Relaxed crystal structures

Rb2OsO2Br4 (I4/mmm), relaxed in r2SCAN+rVV10:
{"group": "I4/mmm", "cell": {"a": 7.412, "c": 9.22}, "sites": [["Rb", "4d", 0, 0.5, 0.25], ["Os", "2a", 0, 0, 0], ["O", "4e", 0, 0, 0.188], ["Br", "8h", 0.2442, 0.2442, 0]]}

Rb4(O2)Br2 (I4/mmm), relaxed in r2SCAN+rVV10:
{"group": "I4/mmm", "cell": {"a": 5.224, "c": 18.688}, "sites": [["O", "4e", 0, 0, 0.0395], ["Rb", "4c", 0, 0.5, 0], ["Rb", "4e", 0, 0, 0.1721], ["Br", "4e", 0, 0, 0.3562]]}

Rb6(O2)Br4 (R-3c), relaxed in r2SCAN+rVV10:
{"group": "R-3c", "cell": {"a": 13.11, "c": 16.644}, "sites": [["O", "12c", 0, 0, 0.0447], ["Br", "6a", 0, 0, 0.25], ["Br", "18e", 0.3783, 0, 0.25], ["Rb", "36f", 0.1961, 0.0313, 0.1021]]}

Rb6(O2)Br4 (C2/c), relaxed in r2SCAN+rVV10:
{"group": "C2/c", "cell": {"a": 13.026, "b": 12.946, "c": 9.619, "beta": 93.04}, "sites": [["Rb", "8f", 0.2544, 0.3264, 0.6824], ["Rb", "8f", 0.3581, 0.0877, 0.9324], ["Rb", "8f", 0.4231, 0.3508, 0.0571], ["O", "8f", 0.2493, 0.2679, 0.9272], ["Br", "4e", 0, 0.2472, 0.25], ["Br", "4e", 0, 0.6134, 0.25], ["Br", "8f", 0.6826, 0.4368, 0.131]]}

Rb8(O2)Br6 (I4/mmm), relaxed in r2SCAN+rVV10:
{"group": "I4/mmm", "cell": {"a": 9.605, "c": 13.58}, "sites": [["O", "4e", 0, 0, 0.0546], ["Rb", "4e", 0, 0, 0.2428], ["Rb", "8h", 0.1963, 0.1963, 0], ["Rb", "4d", 0, 0.5, 0.25], ["Br", "4c", 0, 0.5, 0], ["Br", "8f", 0.25, 0.25, 0.25]]}

Rb5Br7 (P2/m), relaxed in r2SCAN:
{"group": "P2/m", "cell": {"a": 4.925, "b": 4.849, "c": 21.186, "beta": 93.37}, "sites": [["Br", "2m", 0.1321, 0, 0.0502], ["Br", "2m", 0.4324, 0, 0.178], ["Rb", "2n", 0.9244, 0.5, 0.1649], ["Rb", "2m", 0.4586, 0, 0.338], ["Br", "2n", 0.958, 0.5, 0.3341], ["Br", "1g", 0.5, 0, 0.5], ["Rb", "1f", 0, 0.5, 0.5]]}

Rb7Br9 (P2/m), relaxed in r2SCAN:
{"group": "P2/m", "cell": {"a": 4.917, "b": 4.862, "c": 28.1, "beta": 92.54}, "sites": [["Br", "2m", 0.1289, 0, 0.0379], ["Br", "2m", 0.4212, 0, 0.1342], ["Rb", "2n", 0.914, 0.5, 0.1242], ["Rb", "2m", 0.4374, 0, 0.2547], ["Br", "2n", 0.9369, 0.5, 0.2514], ["Br", "2m", 0.4688, 0, 0.3771], ["Rb", "2n", 0.9685, 0.5, 0.3761], ["Rb", "1g", 0.5, 0, 0.5], ["Br", "1f", 0, 0.5, 0.5]]}

Rb7Br9 (P2/m), relaxed in r2SCAN+rVV10:
{"group": "P2/m", "cell": {"a": 4.863, "b": 4.801, "c": 27.702, "beta": 92.14}, "sites": [["Br", "2m", 0.1375, 0, 0.0375], ["Br", "2m", 0.4393, 0, 0.1335], ["Rb", "2n", 0.9307, 0.5, 0.1233], ["Rb", "2m", 0.4477, 0, 0.2543], ["Br", "2n", 0.9473, 0.5, 0.2506], ["Br", "2m", 0.4741, 0, 0.3769], ["Rb", "2n", 0.9738, 0.5, 0.3757], ["Rb", "1g", 0.5, 0, 0.5], ["Br", "1f", 0, 0.5, 0.5]]}

Rb7Br9 (P2/m), relaxed in r2SCAN+rVV10:
{"group": "P2/m", "cell": {"a": 5.671, "b": 4.134, "c": 24.195, "beta": 92.43}, "sites": [["Br", "2m", 0.1451, 0, 0.0386], ["Br", "2m", 0.4484, 0, 0.143], ["Rb", "2n", 0.9353, 0.5, 0.1389], ["Br", "2m", 0.9568, 0, 0.2601], ["Rb", "2n", 0.4567, 0.5, 0.2612], ["Br", "2m", 0.4784, 0, 0.3804], ["Rb", "2n", 0.9783, 0.5, 0.3801], ["Br", "1c", 0, 0, 0.5], ["Rb", "1h", 0.5, 0.5, 0.5]]}

Rb7Br9 (Pccm), relaxed in r2SCAN+rVV10:
{"group": "Pccm", "cell": {"a": 4.89, "b": 27.338, "c": 9.599}, "sites": [["Br", "4q", 0.1574, 0.0341, 0], ["Br", "4q", 0.4982, 0.127, 0], ["Rb", "4k", 0, 0.1217, 0.25], ["Rb", "4q", 0.4992, 0.2505, 0], ["Br", "4k", 0, 0.2486, 0.25], ["Br", "4q", 0.5, 0.3751, 0], ["Rb", "4k", 0, 0.3745, 0.25], ["Rb", "2b", 0.5, 0.5, 0], ["Br", "2g", 0, 0.5, 0.25]]}
